Relaxed structures from a DFT study of interstitial H in amorphous In-Ga-Zn oxide (In:Ga:Zn = 1:4:1)

They can include metastable forms and reference structures, such as a clean host or a free molecule. Learned potentials proposed many of the starting structures, and made any amorphous part.

A periodic cell (Ga48HIn12O102Zn12, charge +1), relaxed in r2SCAN:
175
Lattice="12.8583 0 0 0 12.8583 0 0 0 12.8583" pbc="T T T"
O 0.738 7.372 0.029
O 2.644 10.859 0.047
Ga 11.867 8.121 0.149
Ga 6.12 10.17 0.085
Ga 9.731 2.426 0.325
In 1.676 12.714 0.283
Ga 6.569 6.791 0.393
Ga 3.373 5.158 0.553
O 7.432 11.501 0.645
O 6.012 1.152 0.702
O 8.181 5.851 0.734
O 11.027 6.391 0.668
O 11.235 1.554 0.844
O 6.786 8.584 0.887
Zn 11.634 12.342 0.867
O 4.124 3.455 0.998
O 1.406 2.109 1.198
Ga 5.035 12.426 1.269
Zn 7.044 4.326 1.425
O 3.392 0.382 1.654
O 5.139 10.575 1.686
Ga 8.991 11.411 1.665
O 8.655 2.834 1.779
O 2.028 8.813 1.774
Ga 3.075 2.24 1.911
O 5.888 6.015 1.931
O 0.469 12.156 1.889
In 12.475 2.731 2
O 11.753 8.733 2.012
Zn 7.096 1.509 2.325
O 2.918 5.731 2.315
Zn 3.541 9.773 2.301
Ga 11.257 5.944 2.413
O 10.559 12.028 2.539
O 8.839 9.761 2.616
Ga 0.581 8.162 2.656
O 10.937 4.159 2.772
O 6.456 3.206 2.923
O 0.154 6.34 2.884
In 6.776 8.932 2.918
Ga 4.517 6.507 3.012
O 8.205 12.811 3.028
O 5.595 0.049 3.187
Ga 10.337 8.879 3.199
Ga 9.23 3.545 3.378
O 10.065 7.015 3.396
Ga 0.28 0.029 3.501
O 4.614 8.326 3.45
O 11.863 1.394 3.648
Ga 1.574 5.369 3.605
Ga 10.006 0.502 3.737
O 3.617 2.436 3.689
O 0.837 3.653 3.752
Ga 5.088 3.52 4
In 3.723 0.054 4.058
O 3.341 10.742 4.107
Ga 6.924 12.034 4.135
O 0.686 8.769 4.336
O 1.79 0.592 4.364
O 4.685 5.277 4.382
O 6.298 10.318 4.446
O 9.407 2.123 4.513
O 8.222 4.741 4.458
Ga 8.677 6.521 4.468
O 7.231 7.628 4.486
Zn 1.511 10.442 4.704
O 12.806 11.684 4.894
Zn 1.906 2.453 4.972
Zn 12.103 2.899 4.958
Ga 4.621 9.581 5.03
O 2.17 6.215 5.138
O 10.638 9.306 5.055
O 9.953 12.309 5.31
Ga 11.21 10.985 5.477
O 5.699 3.167 5.775
O 11.081 4.146 5.913
O 7.22 12.493 5.921
O 4.545 0.556 5.98
Ga 7.052 4.417 6.059
In 1.121 7.793 6.139
In 3.979 6.007 6.22
O 9.105 7.066 6.199
Zn 9.621 2.937 6.34
O 4.587 8.124 6.316
O 0.101 1.824 6.362
O 12.084 6.957 6.36
Ga 10.621 8.012 6.518
O 2.67 2.885 6.634
O 1.603 9.848 6.551
O 4.492 10.716 6.641
Ga 4.342 2.228 6.737
O 6.11 5.876 6.711
In 7.185 7.719 6.716
Ga 5.609 12.179 6.829
Ga 8.873 12.646 6.8
In 0.321 12.743 6.958
O 8.387 4.157 7.23
Ga 11.766 5.262 7.187
O 11.723 11.28 7.251
O 9.476 1.358 7.512
Ga 2.794 10.763 7.532
O 0.647 4.871 7.646
O 2.212 12.464 7.704
O 2.134 7.316 7.888
O 6.528 9.267 7.947
O 9 11.232 7.968
In 0.737 2.825 8.111
O 3.81 5.012 8.109
Ga 4.732 8.758 8.109
O 10.544 8.74 8.202
O 10.58 5.905 8.429
O 4.739 2.11 8.532
Ga 10.635 10.54 8.532
O 6.249 12.341 8.53
Ga 2.06 5.538 8.653
O 7.67 6.591 8.727
O 11.552 3.238 8.837
Ga 8.929 5.128 8.82
Zn 5.756 5.893 8.762
O 3.337 9.671 8.916
O 0.439 0.886 9.096
Ga 10.1 2.148 9.065
In 7.414 10.683 9.277
O 4.733 7.413 9.367
Ga 4.067 3.566 9.509
Ga 5.294 0.684 9.599
O 2.131 3.603 9.578
Ga 1.927 8.27 9.602
O 8.901 3.426 9.708
Ga 2.036 12.853 9.663
In 11.288 7.407 9.848
O 0.15 8.793 9.834
O 5.767 4.361 9.917
O 3.853 12.471 9.854
O 1.516 11.169 10.213
O 2.034 6.441 10.256
O 10.99 10.944 10.265
O 10.692 0.955 10.368
Ga 7.911 7.428 10.399
O 8.314 9.206 10.427
Zn 11.53 4.006 10.718
O 9.272 6.197 10.73
H 5.874 4.636 10.849
O 12.207 5.787 10.833
O 8.021 12.028 10.774
Ga 12.553 1.07 10.886
Ga 12.763 10.566 10.881
O 6.245 1.436 10.954
Zn 7.671 2.924 11.036
In 3.673 10.75 11.069
Ga 4.624 7.691 11.226
O 1.932 1.008 11.343
O 3.866 2.91 11.281
O 2.818 8.687 11.3
O 0.027 2.791 11.404
Ga 1.917 2.951 11.444
O 6.475 6.934 11.413
O 5.363 9.459 11.38
Ga 9.664 12.659 11.364
Zn 9.709 9.916 11.585
Ga 0.942 6.018 11.679
O 10.648 8.289 11.673
O 12.615 12.435 11.966
Ga 6.979 0.068 12.151
O 8.661 1.214 12.248
O 10.151 3.911 12.206
O 5.299 11.905 12.253
O 6.633 3.754 12.43
Ga 5.236 2.578 12.492
O 1.855 4.604 12.479
Ga 9.634 5.673 12.492
O 12.838 9.787 12.552
O 4.299 6.528 12.65
Ga 1.722 9.135 12.813
O 10.008 11.453 12.798

A periodic cell (Ga48HIn12O102Zn12, charge +1), relaxed in HSE06:
175
Lattice="12.8583 0 0 0 12.8583 0 0 0 12.8583" pbc="T T T"
O 0.734 7.369 0.025
O 2.623 10.868 0.024
Ga 11.869 8.117 0.144
Ga 6.105 10.174 0.111
Ga 9.725 2.44 0.328
In 1.663 12.71 0.278
Ga 6.62 6.822 0.413
Ga 3.357 5.15 0.546
O 7.431 11.502 0.645
O 6 1.149 0.694
O 8.194 5.85 0.738
O 11.019 6.4 0.675
O 11.225 1.581 0.857
O 6.796 8.604 0.931
Zn 11.624 12.371 0.862
O 4.104 3.445 0.979
O 1.388 2.124 1.233
Ga 5.013 12.433 1.259
Zn 7.026 4.324 1.4
O 3.379 0.388 1.641
O 5.115 10.593 1.685
Ga 8.987 11.413 1.662
O 8.651 2.85 1.778
O 2.029 8.817 1.763
Ga 3.066 2.238 1.911
O 5.876 6.018 1.898
O 0.458 12.183 1.884
In 12.466 2.729 2.025
O 11.759 8.723 2.013
Zn 7.085 1.515 2.316
O 2.921 5.718 2.32
Zn 3.549 9.75 2.327
Ga 11.264 5.952 2.413
O 10.538 12.055 2.526
Ga 0.59 8.158 2.647
O 8.854 9.767 2.625
O 10.938 4.168 2.765
O 6.454 3.215 2.917
O 0.162 6.339 2.879
Ga 4.522 6.501 2.997
In 6.799 8.933 2.951
O 8.192 12.817 3.037
O 5.579 0.05 3.187
Ga 10.35 8.88 3.2
Ga 9.233 3.555 3.372
O 10.074 7.02 3.404
Ga 0.287 0.04 3.502
O 4.634 8.315 3.455
Ga 1.576 5.37 3.611
Ga 9.996 0.509 3.737
O 11.868 1.396 3.659
O 3.627 2.443 3.679
O 0.838 3.662 3.774
Ga 5.092 3.524 3.998
In 3.725 0.042 4.062
O 3.343 10.735 4.12
Ga 6.911 12.046 4.134
O 1.807 0.596 4.344
O 0.715 8.748 4.329
O 4.698 5.283 4.376
O 6.29 10.327 4.438
O 9.411 2.134 4.502
O 8.234 4.751 4.462
Ga 8.694 6.525 4.484
O 7.258 7.64 4.509
Zn 1.506 10.432 4.714
O 12.817 11.694 4.893
Zn 1.933 2.453 4.967
Zn 12.128 2.9 4.979
Ga 4.624 9.576 5.038
O 2.18 6.208 5.144
O 10.666 9.32 5.051
O 9.954 12.314 5.307
Ga 11.221 11.004 5.473
O 5.708 3.175 5.771
O 11.093 4.138 5.933
O 7.22 12.481 5.924
O 4.558 0.549 5.973
Ga 7.054 4.425 6.06
In 1.133 7.785 6.135
In 3.993 6.01 6.207
O 9.124 7.086 6.206
Zn 9.614 2.945 6.337
O 4.567 8.123 6.321
O 0.123 1.817 6.379
O 12.095 6.964 6.366
Ga 10.642 8.029 6.513
O 2.694 2.88 6.626
O 1.604 9.832 6.553
O 4.493 10.712 6.643
Ga 4.357 2.221 6.73
O 6.119 5.888 6.708
In 7.213 7.707 6.743
Ga 5.61 12.168 6.829
Ga 8.875 12.649 6.794
In 0.328 12.749 6.978
O 8.387 4.17 7.228
Ga 11.768 5.273 7.189
O 11.725 11.302 7.244
O 9.467 1.361 7.511
Ga 2.793 10.746 7.533
O 0.639 4.864 7.661
O 2.205 12.44 7.713
O 2.119 7.319 7.89
O 6.535 9.257 7.94
O 9.012 11.24 7.964
In 0.724 2.828 8.122
O 3.81 5.023 8.091
Ga 4.736 8.75 8.11
O 10.565 8.748 8.194
O 10.588 5.905 8.443
O 4.742 2.094 8.525
Ga 10.649 10.544 8.522
O 6.235 12.318 8.533
Ga 2.064 5.541 8.639
O 7.667 6.583 8.739
O 11.55 3.223 8.847
Ga 8.935 5.128 8.828
Zn 5.744 5.892 8.768
O 3.342 9.662 8.913
O 0.449 0.884 9.096
Ga 10.094 2.145 9.064
In 7.434 10.686 9.26
O 4.75 7.423 9.383
Ga 4.063 3.551 9.495
Ga 5.284 0.667 9.596
O 2.137 3.594 9.561
Ga 1.92 8.264 9.601
O 8.893 3.422 9.7
Ga 2.032 12.839 9.676
O 0.146 8.782 9.831
O 5.745 4.356 9.909
In 11.296 7.409 9.851
O 3.846 12.459 9.869
O 2.02 6.435 10.243
O 1.505 11.16 10.206
O 11.001 10.932 10.252
O 10.682 0.946 10.362
Ga 7.901 7.427 10.407
O 8.298 9.206 10.417
Zn 11.54 4.008 10.723
O 9.262 6.202 10.737
H 5.871 4.587 10.847
O 12.2 5.796 10.847
O 8.018 12.025 10.772
Ga 12.546 1.063 10.876
O 6.238 1.415 10.947
Ga 12.763 10.55 10.875
Zn 7.668 2.891 11.031
In 3.667 10.74 11.073
Ga 4.611 7.687 11.243
O 3.862 2.891 11.264
O 2.8 8.69 11.29
O 1.93 1.002 11.35
O 0.033 2.78 11.381
Ga 1.917 2.945 11.426
O 6.477 6.958 11.446
O 5.33 9.449 11.432
Ga 9.646 12.674 11.372
Zn 9.715 9.921 11.562
Ga 0.945 6.019 11.675
O 10.653 8.291 11.666
O 12.612 12.443 11.963
Ga 6.965 0.056 12.149
O 8.652 1.229 12.245
O 10.146 3.915 12.203
O 5.299 11.901 12.256
O 6.617 3.745 12.407
Ga 5.222 2.572 12.482
O 1.849 4.594 12.461
Ga 9.641 5.676 12.489
O 12.836 9.778 12.543
O 4.242 6.525 12.634
Ga 1.719 9.137 12.807
O 9.997 11.464 12.789

A periodic cell (Ga48HIn12O102Zn12, charge -1), relaxed in r2SCAN:
175
Lattice="12.8583 0 0 0 12.8583 0 0 0 12.8583" pbc="T T T"
O 0.759 7.417 0.035
Ga 6.168 10.174 0.114
O 2.665 10.897 0.076
Ga 11.897 8.184 0.157
Ga 9.689 2.461 0.267
In 1.718 12.795 0.258
Ga 6.543 6.735 0.372
Ga 3.413 5.152 0.53
O 7.468 11.487 0.59
O 5.994 1.2 0.688
O 8.18 5.851 0.72
O 11.03 6.489 0.67
Zn 11.664 12.415 0.806
O 11.181 1.584 0.88
O 6.75 8.541 0.903
O 4.125 3.452 0.985
O 1.469 2.068 1.179
Ga 5.043 12.45 1.249
Zn 7.033 4.301 1.492
Ga 9.014 11.397 1.605
O 3.422 0.399 1.72
O 8.612 2.864 1.732
O 5.149 10.602 1.668
O 2.039 8.862 1.815
O 0.493 12.158 1.832
Ga 3.11 2.279 1.972
In 12.538 2.733 1.979
O 5.962 6.008 2
O 11.77 8.802 2.016
Zn 7.063 1.535 2.339
O 2.99 5.802 2.274
Zn 3.608 9.746 2.333
Ga 11.301 5.986 2.396
O 10.592 11.958 2.482
O 11.052 4.178 2.599
O 8.838 9.743 2.58
Ga 0.58 8.23 2.69
O 0.186 6.41 2.868
In 6.832 8.806 2.949
O 8.239 12.806 2.973
O 6.454 3.192 3.072
Ga 4.578 6.468 3.076
O 5.641 0.037 3.165
Ga 9.407 3.535 3.233
Ga 10.332 8.872 3.19
O 10.091 7.021 3.395
O 0.996 3.705 3.513
Ga 1.629 5.43 3.537
O 4.662 8.307 3.472
Ga 0.329 12.842 3.463
Ga 10.039 0.448 3.641
O 11.926 1.34 3.587
O 3.678 2.451 3.755
In 3.736 0.067 4.003
O 3.391 10.74 4.112
Ga 6.966 11.985 4.07
Ga 5.168 3.533 4.249
O 1.796 0.599 4.358
O 9.605 2.118 4.421
O 8.569 4.629 4.399
O 0.647 8.823 4.376
O 6.354 10.273 4.41
O 4.646 5.279 4.478
Ga 8.722 6.407 4.496
O 7.264 7.52 4.533
Zn 1.585 10.441 4.734
Zn 1.798 2.528 4.795
O 12.845 11.641 4.852
O 10.611 9.316 5.043
O 2.147 6.277 5.096
Ga 4.675 9.588 5.06
Zn 11.595 2.449 5.208
O 9.99 12.314 5.261
Ga 11.236 10.983 5.436
O 7.251 12.498 5.842
O 4.532 0.538 5.91
O 10.998 4.087 5.954
O 5.401 3.176 6.121
Zn 9.169 3.388 6.116
O 9.171 7.003 6.201
In 1.101 7.816 6.15
In 3.9 6.08 6.301
O 4.465 8.184 6.336
O 12.068 6.967 6.385
O 12.641 1.584 6.505
Ga 10.615 8.037 6.508
O 2.326 2.629 6.592
O 1.643 9.884 6.594
O 4.565 10.756 6.63
Ga 8.899 12.737 6.73
Ga 4.01 2.057 6.78
In 7.255 7.571 6.82
Ga 5.65 12.23 6.771
O 5.893 6.005 6.998
In 0.431 12.597 6.968
Ga 11.684 5.251 7.164
O 11.763 11.195 7.205
O 9.333 1.535 7.335
Ga 6.337 4.25 7.335
O 8.143 4.341 7.389
O 0.544 4.827 7.603
Ga 2.915 10.721 7.572
O 2.31 12.427 7.724
O 2.086 7.276 7.886
O 9.04 11.327 7.936
O 3.507 4.866 7.974
O 6.527 9.247 7.977
In 0.661 2.753 8.053
Ga 4.79 8.594 8.164
O 10.526 8.737 8.207
O 6.314 12.48 8.449
O 10.567 5.839 8.493
Ga 10.644 10.545 8.497
O 4.243 1.867 8.59
Ga 1.898 5.492 8.66
O 7.811 6.846 8.769
Ga 10.078 2.125 8.918
O 11.602 3.131 8.917
O 3.391 9.555 8.926
Ga 8.889 5.149 9.028
O 0.528 0.822 9.14
O 5.784 4 9.116
In 7.416 10.766 9.205
Ga 3.943 3.581 9.361
O 4.714 7.273 9.467
Ga 5.257 0.668 9.587
O 1.983 3.578 9.582
Zn 6.101 5.915 9.578
Ga 1.969 8.239 9.599
Ga 2.144 0.007 9.702
O 9.009 3.338 9.755
O 0.201 8.775 9.825
O 3.945 12.292 9.785
In 11.32 7.379 9.852
H 7.541 5.047 10.228
O 11.104 10.954 10.195
O 1.599 11.16 10.223
O 10.647 0.886 10.252
O 2.03 6.425 10.26
Ga 8.076 7.616 10.452
O 8.364 9.396 10.46
Zn 7.311 3.355 10.691
Zn 11.561 3.954 10.734
O 7.948 12.141 10.708
Ga 12.462 1.064 10.782
O 12.242 5.753 10.839
O 9.419 6.373 10.798
Ga 12.836 10.543 10.833
O 6.153 1.534 10.916
In 3.699 10.742 11.125
O 3.905 3.272 11.225
Ga 4.605 7.748 11.284
Ga 9.583 12.731 11.346
O 2.271 1.048 11.358
Ga 1.94 2.963 11.423
O 6.572 7.043 11.372
O 2.836 8.671 11.353
O 5.38 9.472 11.421
O 0.054 2.7 11.469
Zn 9.839 10.019 11.538
O 10.749 8.396 11.638
Ga 0.949 6.037 11.707
O 12.709 12.509 11.927
Ga 6.954 0.168 12.129
O 10.229 3.963 12.245
O 8.654 1.152 12.344
O 5.315 11.947 12.251
Ga 5.222 2.66 12.424
O 6.626 3.799 12.464
O 1.845 4.626 12.522
Ga 9.659 5.699 12.524
O 0.02 9.846 12.546
O 4.45 6.495 12.661
O 10.05 11.52 12.742
Ga 1.74 9.19 12.856

A periodic cell (Ga48HIn12O102Zn12, charge -1), relaxed in HSE06:
175
Lattice="12.8583 0 0 0 12.8583 0 0 0 12.8583" pbc="T T T"
O 0.76 7.414 0.026
Ga 11.902 8.176 0.15
Ga 6.155 10.18 0.135
O 2.646 10.913 0.056
Ga 9.686 2.471 0.275
In 1.697 12.799 0.262
Ga 6.548 6.754 0.377
Ga 3.417 5.15 0.529
O 7.465 11.484 0.595
O 5.987 1.195 0.686
O 8.174 5.859 0.711
O 11.018 6.496 0.672
Zn 11.653 12.442 0.807
O 11.178 1.614 0.9
O 6.74 8.552 0.933
O 4.109 3.441 0.969
O 1.454 2.071 1.21
Ga 5.027 12.457 1.241
Zn 7.026 4.303 1.484
Ga 9.01 11.393 1.601
O 3.415 0.403 1.714
O 8.614 2.878 1.737
O 5.124 10.618 1.663
O 2.045 8.863 1.799
O 0.481 12.171 1.836
Ga 3.105 2.274 1.972
In 12.538 2.73 2.015
O 5.948 6.004 1.983
O 11.78 8.793 2.011
Zn 7.053 1.541 2.337
O 2.995 5.796 2.275
Ga 11.31 5.993 2.392
Zn 3.612 9.733 2.357
O 10.571 11.977 2.472
O 11.06 4.188 2.597
O 8.851 9.741 2.58
Ga 0.592 8.226 2.676
O 0.196 6.41 2.856
In 6.846 8.81 2.967
O 8.225 12.808 2.987
O 6.456 3.198 3.079
Ga 4.581 6.467 3.07
O 5.628 0.037 3.169
Ga 9.42 3.541 3.23
Ga 10.345 8.874 3.186
O 10.105 7.028 3.397
O 0.993 3.711 3.534
Ga 1.631 5.427 3.536
O 4.672 8.302 3.477
Ga 0.329 12.846 3.469
Ga 10.024 0.449 3.641
O 11.923 1.334 3.602
O 3.683 2.458 3.748
In 3.737 0.061 4.002
O 3.39 10.737 4.126
Ga 6.952 11.994 4.075
Ga 5.165 3.537 4.245
O 1.81 0.604 4.326
O 9.609 2.124 4.414
O 8.592 4.645 4.392
O 0.682 8.802 4.364
O 6.347 10.279 4.401
O 4.647 5.283 4.473
Ga 8.733 6.421 4.494
O 7.279 7.527 4.532
Zn 1.578 10.435 4.75
Zn 1.808 2.521 4.801
O 12.855 11.649 4.86
O 10.642 9.325 5.035
O 2.153 6.265 5.099
Ga 4.676 9.586 5.065
Zn 11.573 2.424 5.24
O 9.986 12.312 5.259
Ga 11.245 10.997 5.433
O 4.531 0.53 5.91
O 7.244 12.486 5.853
O 10.998 4.079 5.976
O 5.399 3.184 6.117
Zn 9.16 3.423 6.106
In 1.108 7.799 6.139
O 9.173 7.034 6.194
In 3.908 6.084 6.289
O 4.453 8.185 6.339
O 12.074 6.964 6.384
O 12.671 1.584 6.51
Ga 10.631 8.044 6.498
O 2.335 2.619 6.603
O 1.638 9.854 6.596
O 4.559 10.75 6.632
Ga 8.896 12.732 6.728
Ga 4.019 2.055 6.773
In 7.267 7.562 6.835
Ga 5.641 12.222 6.777
O 5.896 6.017 6.978
In 0.413 12.605 7.019
Ga 11.686 5.253 7.169
O 11.755 11.212 7.203
O 9.344 1.517 7.341
Ga 6.322 4.264 7.335
O 8.126 4.346 7.388
O 0.538 4.822 7.62
Ga 2.904 10.7 7.567
O 2.288 12.396 7.737
O 2.078 7.272 7.879
O 9.041 11.321 7.932
O 3.514 4.87 7.957
O 6.532 9.236 7.972
In 0.665 2.757 8.058
Ga 4.794 8.591 8.162
O 10.549 8.738 8.194
O 10.566 5.837 8.497
Ga 10.644 10.54 8.49
O 6.29 12.444 8.462
O 4.283 1.869 8.576
Ga 1.911 5.493 8.645
O 7.811 6.837 8.773
Ga 10.082 2.12 8.919
O 11.607 3.115 8.923
O 3.391 9.546 8.921
Ga 8.884 5.144 9.021
O 0.527 0.82 9.142
O 5.779 4.022 9.114
In 7.429 10.765 9.199
Ga 3.95 3.574 9.35
O 4.722 7.286 9.477
Ga 5.25 0.657 9.593
O 2 3.571 9.565
Zn 6.101 5.92 9.604
Ga 1.976 8.23 9.59
O 9.004 3.337 9.733
Ga 2.127 12.848 9.721
O 0.205 8.752 9.814
O 3.926 12.301 9.811
In 11.318 7.369 9.855
O 2.031 6.421 10.246
O 11.121 10.941 10.179
O 1.585 11.146 10.224
O 10.643 0.885 10.259
H 7.56 5.058 10.254
O 8.367 9.393 10.441
Ga 8.077 7.614 10.45
Zn 7.318 3.349 10.693
Zn 11.568 3.96 10.738
O 7.95 12.135 10.711
Ga 12.46 1.067 10.786
O 12.249 5.76 10.839
O 9.425 6.39 10.804
Ga 12.836 10.487 10.806
O 6.152 1.52 10.916
In 3.697 10.745 11.134
O 3.908 3.242 11.208
Ga 4.594 7.754 11.29
O 2.828 8.674 11.347
O 2.247 1.045 11.364
O 0.064 2.706 11.45
Ga 1.946 2.962 11.405
O 6.577 7.064 11.383
Ga 9.572 12.745 11.356
O 5.357 9.472 11.456
Zn 9.846 10.022 11.52
O 10.767 8.405 11.625
Ga 0.96 6.04 11.697
O 12.704 12.535 11.944
Ga 6.95 0.163 12.13
O 10.209 3.967 12.234
O 5.319 11.947 12.252
O 8.65 1.16 12.351
Ga 5.219 2.652 12.419
O 6.62 3.785 12.462
O 1.863 4.63 12.498
Ga 9.653 5.702 12.522
O 0.021 9.836 12.53
O 4.446 6.492 12.651
O 10.039 11.523 12.734
Ga 1.74 9.2 12.849

A periodic cell (Ga48HIn12O102Zn12, charge -1), relaxed in r2SCAN:
175
Lattice="12.8583 0 0 0 12.8583 0 0 0 12.8583" pbc="T T T"
Ga 1.707 9.251 0.015
O 0.737 7.44 0.088
Ga 6.139 10.167 0.106
O 2.632 10.949 0.114
Ga 9.712 2.422 0.23
Ga 11.874 8.177 0.162
Ga 6.459 6.724 0.348
In 1.687 12.83 0.338
Ga 3.381 5.171 0.56
O 7.438 11.481 0.621
O 6 1.214 0.673
O 8.135 5.857 0.683
O 10.993 6.471 0.681
O 11.218 1.577 0.849
Zn 11.63 12.393 0.844
O 4.117 3.448 0.92
O 6.722 8.523 0.888
Ga 5.054 12.454 1.241
O 1.454 2.082 1.366
Zn 7.04 4.301 1.428
Ga 8.995 11.405 1.641
O 3.443 0.408 1.733
O 8.621 2.859 1.671
O 5.132 10.597 1.666
O 2.021 8.878 1.82
O 0.456 12.157 1.87
Ga 3.163 2.284 1.976
In 12.501 2.748 1.996
O 5.877 5.965 1.963
O 11.762 8.788 2.027
Zn 7.083 1.525 2.33
Zn 3.591 9.749 2.33
O 2.95 5.708 2.354
Ga 11.28 5.99 2.411
O 10.576 11.98 2.526
O 11.027 4.178 2.612
O 8.822 9.741 2.607
Ga 0.581 8.208 2.695
O 0.173 6.387 2.895
In 6.807 8.803 2.942
O 6.473 3.211 2.994
O 8.236 12.795 2.993
O 5.658 0.029 3.148
Ga 4.546 6.444 3.111
Ga 9.351 3.533 3.205
Ga 10.331 8.886 3.212
O 10.095 7.038 3.425
Ga 0.323 0.028 3.492
O 4.64 8.29 3.461
O 11.9 1.374 3.626
Ga 1.572 5.384 3.629
Ga 10.04 0.478 3.703
O 3.738 2.486 3.741
O 0.816 3.694 3.769
In 3.75 0.021 3.971
O 3.377 10.714 4.132
Ga 6.961 11.973 4.08
Ga 5.239 3.574 4.219
O 1.836 0.606 4.322
O 9.502 2.129 4.395
O 8.559 4.655 4.365
O 0.688 8.806 4.383
O 6.316 10.263 4.421
O 4.671 5.292 4.538
Ga 8.723 6.416 4.513
O 7.229 7.488 4.521
Zn 1.552 10.465 4.761
Zn 1.915 2.49 4.852
O 12.84 11.683 4.882
Zn 11.988 2.76 5.05
O 10.631 9.322 5.065
Ga 4.638 9.537 5.056
O 2.143 6.239 5.166
O 10.002 12.34 5.316
Ga 11.24 10.996 5.457
O 4.577 0.428 5.874
O 11.068 4.133 5.936
O 7.267 12.447 5.862
O 5.613 3.141 6.036
Zn 9.298 3.263 6.064
O 9.124 7.053 6.229
In 1.132 7.83 6.181
O 4.506 8.105 6.327
O 0.055 1.738 6.395
In 3.842 5.959 6.403
O 12.096 6.979 6.39
O 2.635 2.86 6.539
Ga 10.618 8.025 6.533
O 1.644 9.89 6.614
Ga 4.201 2.019 6.678
O 4.539 10.665 6.694
In 7.154 7.509 6.781
Ga 5.67 12.119 6.774
Ga 8.892 12.722 6.783
O 5.85 5.892 7.074
In 0.343 12.688 7.05
Ga 11.791 5.245 7.176
O 11.762 11.214 7.23
Ga 6.495 4.157 7.33
O 8.291 4.357 7.272
O 9.306 1.528 7.408
Ga 2.836 10.84 7.599
O 0.65 4.821 7.659
O 2.288 12.554 7.669
O 2.1 7.264 7.928
O 6.55 9.166 7.972
O 9.047 11.299 7.965
In 0.768 2.763 8.084
Ga 4.731 8.739 8.102
O 10.538 8.756 8.225
O 3.55 4.861 8.274
O 4.916 1.923 8.365
O 10.661 5.937 8.456
Ga 10.662 10.561 8.532
O 6.347 12.284 8.458
O 7.72 6.641 8.802
O 11.574 3.216 8.866
Ga 9.011 5.214 8.875
Ga 1.91 5.556 8.863
O 3.335 9.661 8.928
Ga 10.036 2.225 8.959
O 0.314 0.722 9.104
O 6.022 4.087 9.195
In 7.454 10.647 9.237
O 2.417 2.281 9.306
Ga 4.1 3.37 9.286
Zn 5.811 5.989 9.344
O 4.618 7.44 9.441
Ga 5.399 0.592 9.546
Ga 1.957 8.377 9.611
Ga 2.167 0.3 9.685
O 8.921 3.514 9.725
In 11.394 7.461 9.839
O 0.188 8.927 9.786
O 3.932 12.431 9.764
H 1.576 4.316 10.002
O 1.605 11.354 10.226
O 10.555 0.997 10.306
O 11.028 11.011 10.252
O 2.042 6.643 10.37
Ga 7.993 7.484 10.466
O 8.351 9.256 10.48
Zn 7.283 3.297 10.66
Zn 11.63 4.013 10.72
O 7.957 12.054 10.734
Ga 12.39 1.061 10.771
O 9.314 6.219 10.762
O 6.206 1.5 10.909
O 12.255 5.825 10.854
Ga 12.847 10.726 10.875
O 3.946 3.322 11.137
In 3.65 10.872 11.126
O 0.104 2.704 11.333
Ga 1.997 2.953 11.255
O 6.46 6.928 11.325
Ga 4.526 7.808 11.284
Ga 9.607 12.646 11.335
O 2.813 8.819 11.374
O 5.359 9.51 11.401
O 2.279 1.064 11.546
O 10.701 8.312 11.641
Zn 9.801 9.947 11.574
Ga 0.968 6.065 11.753
O 12.632 12.519 11.936
Ga 6.979 0.142 12.148
O 10.264 3.935 12.221
O 5.307 11.961 12.247
O 8.682 1.08 12.359
Ga 5.219 2.658 12.394
O 6.621 3.817 12.38
O 1.845 4.625 12.526
Ga 9.64 5.658 12.515
O 12.833 9.859 12.523
O 4.351 6.581 12.698
O 10.029 11.451 12.782
